Relaxed structures from a DFT study of cyclo[CCH(O)CH2CHCHCH] adsorbed on Ru(10-11)

They can include metastable forms and reference structures, such as a clean host or a free molecule. Learned potentials proposed many of the starting structures, and made any amorphous part.

A slab (C6H6ORu56), relaxed in rev-vdW-DF2 with the first 28 atoms held:
69
Lattice="9.7555 0 0 -4.8777 9.4871 0 0 0 25" pbc="T T F"
Ru 3.493 0 6
Ru 8.371 1.355 6
Ru 3.493 2.711 6
Ru -1.385 4.066 6
Ru 3.493 5.421 6
Ru -1.385 6.777 6
Ru 3.493 8.132 6
Ru 0.866 0 6.343
Ru 5.743 1.355 6.343
Ru 0.866 2.711 6.343
Ru 5.744 4.066 6.343
Ru 0.866 5.421 6.343
Ru 5.744 6.777 6.343
Ru 0.866 8.132 6.343
Ru 7.241 0 8.058
Ru 2.363 1.355 8.058
Ru 7.241 2.711 8.058
Ru 2.363 4.066 8.058
Ru -2.515 5.421 8.058
Ru 2.363 6.777 8.058
Ru -2.515 8.132 8.058
Ru 4.614 0 8.401
Ru -0.264 1.355 8.401
Ru 4.614 2.711 8.401
Ru -0.264 4.066 8.401
Ru 4.614 5.421 8.401
Ru -0.264 6.777 8.401
Ru 4.614 8.132 8.401
Ru 6.087 1.376 10.108
Ru 6.095 4.059 10.13
Ru 1.213 8.148 10.145
Ru -3.63 9.475 10.15
Ru 1.241 2.744 10.186
Ru 1.224 5.423 10.151
Ru 6.091 6.787 10.159
Ru 8.347 0.002 10.475
Ru 3.468 1.362 10.485
Ru 8.351 2.719 10.467
Ru 3.475 4.082 10.478
Ru -1.418 5.424 10.493
Ru 3.464 6.787 10.489
Ru -1.403 8.122 10.464
Ru 5.023 0.025 12.136
Ru 0.094 1.37 12.084
Ru 5.067 2.693 12.14
Ru 5.035 5.408 12.146
Ru 0.117 6.802 12.133
Ru 0.113 4.089 12.164
Ru 4.997 8.121 12.172
Ru 2.347 5.442 12.422
Ru -2.535 6.795 12.419
Ru 2.315 8.113 12.415
Ru 2.377 0.017 12.489
Ru 2.392 2.721 12.537
Ru 7.212 4.09 12.539
Ru 7.251 1.317 12.58
C 8.851 1.483 13.919
O -0.988 3.931 13.905
C 0.073 0.417 14.097
H 4.593 8.855 14.235
C 1.481 0.715 14.38
C 1.784 2.16 14.542
C -0.722 2.763 14.714
H 2.779 2.331 14.992
H -2.818 9.464 14.971
C 0.692 2.902 15.31
H 0.916 3.975 15.409
H 8.288 2.793 15.533
H 0.664 2.479 16.335

A slab (C6H6ORu56), relaxed in rev-vdW-DF2 with the first 28 atoms held:
69
Lattice="9.7555 0 0 -4.8777 9.4871 0 0 0 25" pbc="T T F"
Ru 3.493 0 6
Ru 8.371 1.355 6
Ru 3.493 2.711 6
Ru -1.385 4.066 6
Ru 3.493 5.421 6
Ru -1.385 6.777 6
Ru 3.493 8.132 6
Ru 0.866 0 6.343
Ru 5.743 1.355 6.343
Ru 0.866 2.711 6.343
Ru 5.744 4.066 6.343
Ru 0.866 5.421 6.343
Ru 5.744 6.777 6.343
Ru 0.866 8.132 6.343
Ru 7.241 0 8.058
Ru 2.363 1.355 8.058
Ru 7.241 2.711 8.058
Ru 2.363 4.066 8.058
Ru -2.515 5.421 8.058
Ru 2.363 6.777 8.058
Ru -2.515 8.132 8.058
Ru 4.614 0 8.401
Ru -0.264 1.355 8.401
Ru 4.614 2.711 8.401
Ru -0.264 4.066 8.401
Ru 4.614 5.421 8.401
Ru -0.264 6.777 8.401
Ru 4.614 8.132 8.401
Ru 1.236 0.001 10.12
Ru 6.11 4.073 10.145
Ru 6.095 6.777 10.138
Ru 6.116 1.366 10.155
Ru 1.236 2.709 10.155
Ru 1.231 5.43 10.159
Ru 1.204 8.137 10.153
Ru 3.48 1.333 10.44
Ru 8.348 0.035 10.497
Ru -1.379 2.738 10.511
Ru 3.46 4.085 10.452
Ru -1.394 5.398 10.524
Ru 3.475 6.809 10.479
Ru -1.403 8.124 10.486
Ru 4.991 0.015 12.129
Ru 4.954 2.713 12.104
Ru 5.004 5.429 12.12
Ru 5.006 8.144 12.137
Ru 0.121 1.353 12.205
Ru 0.12 6.819 12.15
Ru 0.125 4.148 12.356
Ru 2.418 5.482 12.45
Ru -2.568 6.788 12.411
Ru 2.342 8.16 12.417
Ru -2.534 9.472 12.411
Ru 7.195 1.286 12.499
Ru 2.426 2.692 12.466
Ru 7.171 4.121 12.481
C 0.05 2.496 13.848
O 7.395 2.699 13.989
C 1.285 4.465 14.245
C 1.387 2.982 14.291
C -0.041 5.014 14.415
H 2.185 5.111 14.486
H -0.097 6.108 14.542
C -1.133 2.776 14.737
H 1.973 2.464 15.072
C -0.99 4.209 15.288
H -1.988 4.671 15.339
H 8.546 2.03 15.554
H -0.587 4.18 16.319

A slab (C6H6ORu56), relaxed in rev-vdW-DF2 with the first 28 atoms held:
69
Lattice="9.7555 0 0 -4.8777 9.4871 0 0 0 25" pbc="T T F"
Ru 3.493 0 6
Ru 8.371 1.355 6
Ru 3.493 2.711 6
Ru -1.385 4.066 6
Ru 3.493 5.421 6
Ru -1.385 6.777 6
Ru 3.493 8.132 6
Ru 0.866 0 6.343
Ru 5.743 1.355 6.343
Ru 0.866 2.711 6.343
Ru 5.744 4.066 6.343
Ru 0.866 5.421 6.343
Ru 5.744 6.777 6.343
Ru 0.866 8.132 6.343
Ru 7.241 0 8.058
Ru 2.363 1.355 8.058
Ru 7.241 2.711 8.058
Ru 2.363 4.066 8.058
Ru -2.515 5.421 8.058
Ru 2.363 6.777 8.058
Ru -2.515 8.132 8.058
Ru 4.614 0 8.401
Ru -0.264 1.355 8.401
Ru 4.614 2.711 8.401
Ru -0.264 4.066 8.401
Ru 4.614 5.421 8.401
Ru -0.264 6.777 8.401
Ru 4.614 8.132 8.401
Ru 1.218 0.007 10.15
Ru 6.095 1.37 10.147
Ru 1.229 2.72 10.133
Ru 6.1 6.769 10.122
Ru 1.218 8.13 10.147
Ru 6.11 4.088 10.162
Ru 1.216 5.427 10.164
Ru 8.334 0.009 10.481
Ru 3.471 1.357 10.473
Ru 8.354 2.719 10.479
Ru 3.476 4.074 10.479
Ru -1.407 5.43 10.494
Ru 3.471 6.783 10.482
Ru -1.413 8.125 10.494
Ru 5.013 0.01 12.123
Ru 0.146 1.347 12.119
Ru 4.964 2.696 12.132
Ru 5.035 8.146 12.137
Ru 0.109 4.073 12.218
Ru 5.009 5.444 12.153
Ru 0.165 6.776 12.186
Ru 2.344 0.039 12.413
Ru 7.227 1.316 12.41
Ru 2.349 2.713 12.427
Ru 2.389 5.418 12.439
Ru 2.363 8.137 12.417
Ru -2.545 6.86 12.495
Ru 7.171 4.043 12.698
O -0.981 6.719 13.882
C -0.885 4.283 13.985
C 8.107 3.126 14.441
H 8.534 2.112 14.48
C 6.723 3.371 14.735
C 6.356 4.752 14.732
C -1.039 5.586 14.76
H 6.025 2.553 14.936
H 5.292 4.987 14.851
C -2.412 5.659 15.447
H -0.207 5.701 15.482
H -2.742 6.708 15.45
H -2.337 5.332 16.5

A slab (C6H6ORu56), relaxed in rev-vdW-DF2 with the first 28 atoms held:
69
Lattice="9.7555 0 0 -4.8777 9.4871 0 0 0 25" pbc="T T F"
Ru 3.493 0 6
Ru 8.371 1.355 6
Ru 3.493 2.711 6
Ru -1.385 4.066 6
Ru 3.493 5.421 6
Ru -1.385 6.777 6
Ru 3.493 8.132 6
Ru 0.866 0 6.343
Ru 5.743 1.355 6.343
Ru 0.866 2.711 6.343
Ru 5.744 4.066 6.343
Ru 0.866 5.421 6.343
Ru 5.744 6.777 6.343
Ru 0.866 8.132 6.343
Ru 7.241 0 8.058
Ru 2.363 1.355 8.058
Ru 7.241 2.711 8.058
Ru 2.363 4.066 8.058
Ru -2.515 5.421 8.058
Ru 2.363 6.777 8.058
Ru -2.515 8.132 8.058
Ru 4.614 0 8.401
Ru -0.264 1.355 8.401
Ru 4.614 2.711 8.401
Ru -0.264 4.066 8.401
Ru 4.614 5.421 8.401
Ru -0.264 6.777 8.401
Ru 4.614 8.132 8.401
Ru 6.093 1.359 10.146
Ru 1.219 2.731 10.145
Ru 1.204 5.42 10.114
Ru 6.124 6.798 10.108
Ru 1.212 0.007 10.15
Ru 6.121 4.069 10.176
Ru 1.203 8.131 10.151
Ru 3.472 1.366 10.497
Ru 8.342 2.702 10.476
Ru 3.481 4.071 10.476
Ru -1.408 5.432 10.493
Ru 3.464 6.78 10.48
Ru -1.425 8.144 10.486
Ru 3.483 9.479 10.5
Ru 0.132 1.367 12.144
Ru 0.141 4.093 12.147
Ru 4.999 5.401 12.116
Ru 0.113 9.463 12.144
Ru 5.021 2.695 12.183
Ru 0.137 6.756 12.15
Ru 4.974 8.187 12.195
Ru 2.349 0.031 12.419
Ru 7.244 1.29 12.419
Ru -2.512 6.793 12.442
Ru 2.308 8.141 12.416
Ru 2.317 2.71 12.46
Ru 7.3 4.043 12.543
Ru 2.378 5.457 12.561
O 5.485 6.748 13.714
C 3.931 4.907 13.844
C 4.014 3.448 14.049
C 5.313 2.869 14.334
H 3.121 2.899 14.464
C 6.439 3.82 14.534
C 4.842 5.81 14.686
H 5.349 1.884 14.813
H 7.308 3.336 15.012
C 5.984 5.04 15.344
H 4.303 6.45 15.407
H -2.943 5.741 15.534
H 5.626 4.683 16.33

A slab (C6H6ORu56), relaxed in rev-vdW-DF2 with the first 28 atoms held:
69
Lattice="9.7555 0 0 -4.8777 9.4871 0 0 0 25" pbc="T T F"
Ru 3.493 0 6
Ru 8.371 1.355 6
Ru 3.493 2.711 6
Ru -1.385 4.066 6
Ru 3.493 5.421 6
Ru -1.385 6.777 6
Ru 3.493 8.132 6
Ru 0.866 0 6.343
Ru 5.743 1.355 6.343
Ru 0.866 2.711 6.343
Ru 5.744 4.066 6.343
Ru 0.866 5.421 6.343
Ru 5.744 6.777 6.343
Ru 0.866 8.132 6.343
Ru 7.241 0 8.058
Ru 2.363 1.355 8.058
Ru 7.241 2.711 8.058
Ru 2.363 4.066 8.058
Ru -2.515 5.421 8.058
Ru 2.363 6.777 8.058
Ru -2.515 8.132 8.058
Ru 4.614 0 8.401
Ru -0.264 1.355 8.401
Ru 4.614 2.711 8.401
Ru -0.264 4.066 8.401
Ru 4.614 5.421 8.401
Ru -0.264 6.777 8.401
Ru 4.614 8.132 8.401
Ru 6.082 1.378 10.091
Ru 6.102 4.063 10.13
Ru 1.214 8.146 10.144
Ru -3.646 9.485 10.143
Ru 1.219 2.731 10.166
Ru 1.217 5.423 10.154
Ru 6.089 6.786 10.166
Ru 8.347 0.011 10.495
Ru 3.463 1.367 10.476
Ru 8.347 2.705 10.495
Ru 3.467 4.076 10.483
Ru -1.409 5.423 10.498
Ru 3.465 6.784 10.485
Ru -1.412 8.136 10.485
Ru 5.03 0.027 12.136
Ru 5.066 2.701 12.137
Ru 5.045 5.413 12.15
Ru 0.129 6.796 12.139
Ru 0.167 1.351 12.179
Ru 0.119 4.073 12.186
Ru 5.011 8.129 12.167
Ru 2.416 2.735 12.436
Ru 2.356 5.435 12.419
Ru -2.522 6.796 12.427
Ru 2.309 8.12 12.411
Ru -2.475 9.483 12.443
Ru 7.222 1.337 12.534
Ru 7.209 4.087 12.546
C 8.746 1.456 13.907
O -1.026 3.895 13.946
H 4.232 8.788 14.051
C 9.587 0.316 14.174
H 1.213 3.302 14.647
C -0.836 2.708 14.748
C 0.879 0.37 15.195
C 0.55 2.821 15.417
H 8.13 2.725 15.526
H -3.506 8.922 15.475
C 1.177 1.53 15.821
H 0.508 3.54 16.249
H 1.954 1.556 16.587
